Relaxed surfaces of PrMnGe (P4/nmm)

Miller indices refer to the conventional cell with roughly a = 4.2 Å, c = 7.4 Å. A slab's termination, or an adsorbate's site, needn't be the most stable one. Unless it was free, the lattice is the bulk crystal's, which may come from another functional.

A (001) slab (4 Ge, 4 Mn and 4 Pr atoms), relaxed in r2SCAN:
12
Lattice="4.2027 0 0 0 4.2027 0 0 0 28.3112" pbc="T T F"
Pr 3.152 3.152 7.948
Ge 1.051 1.051 8.82
Mn 3.152 1.051 10.407
Mn 1.051 3.152 10.407
Ge 3.152 3.152 11.994
Pr 1.051 1.051 12.992
Pr 3.152 3.152 15.319
Ge 1.051 1.051 16.317
Mn 3.152 1.051 17.904
Mn 1.051 3.152 17.904
Ge 3.152 3.152 19.491
Pr 1.051 1.051 20.363

A (103) slab (10 Ge, 10 Mn and 10 Pr atoms), relaxed in r2SCAN with the first 12 atoms held:
30
Lattice="4.2027 0 0 0 14.675 0 0 0 27.9865" pbc="T T F"
Ge 3.152 7.769 12.081
Pr 1.051 5.441 12.279
Mn 3.152 10.393 12.38
Mn 1.051 8.588 13.456
Pr 3.152 13.54 13.557
Ge 1.051 11.212 13.755
Ge 3.152 4.159 14.232
Pr 1.051 1.831 14.43
Mn 3.152 6.783 14.531
Mn 1.051 4.977 15.606
Pr 3.152 9.929 15.707
Ge 1.051 7.601 15.905
Ge 3.152 0.241 7.994
Pr 1.051 12.748 8.06
Mn 1.051 0.842 9.246
Ge 3.152 11.351 9.966
Pr 1.051 9.098 10.267
Mn 3.152 13.938 10.355
Pr 3.152 2.382 11.101
Mn 1.051 12.193 11.321
Ge 1.051 0.167 11.729
Ge 3.152 0.529 16.257
Mn 3.152 3.178 16.666
Pr 1.051 12.989 16.886
Mn 1.051 1.434 17.63
Pr 3.152 6.273 17.719
Ge 1.051 4.02 18.022
Mn 3.152 14.529 18.739
Pr 3.152 2.622 19.927
Ge 1.051 0.453 19.99
